Relaxed structures: F-43m InP(110) on Pn-3m Cu2O(110)

1 cell of InP(110) on 1 of Cu2O(110), with [1-10] along [001]; the film is strained by +1.9% and +1.9% in the plane and −1.2% along its normal. The learned potential PET-MAD placed the film on the substrate, for up to three pairs of terminations. DFT then relaxed up to 6 Å on each side of the interface, with the rest of the substrate held and the rest of the film rigid, and the same atoms of each slab alone.

The strained slab of F-43m InP(110) alone (11 In and 11 P atoms), relaxed in r2SCAN+rVV10:
22
Lattice="4.2398 0 0 0 5.996 0 0 0 34.56" pbc="T T F"
P 2.612 5.262 6.801
In 0.492 4.048 7.453
In 2.612 0.635 8.973
P 0.492 2.1 9.068
In 0.491 3.643 11.139
P 2.61 5.124 11.09
In 2.606 0.627 13.168
P 0.488 2.098 13.169
In 0.486 3.625 15.224
P 2.607 5.096 15.224
In 2.606 0.627 17.28
P 0.488 2.098 17.28
In 0.486 3.625 19.335
P 2.607 5.096 19.336
In 2.606 0.627 21.391
P 0.488 2.098 21.391
In 0.492 3.646 23.41
P 2.613 5.127 23.47
P 0.499 2.101 25.487
In 2.62 0.648 25.571
In 0.495 4.043 27.099
P 2.617 5.256 27.742
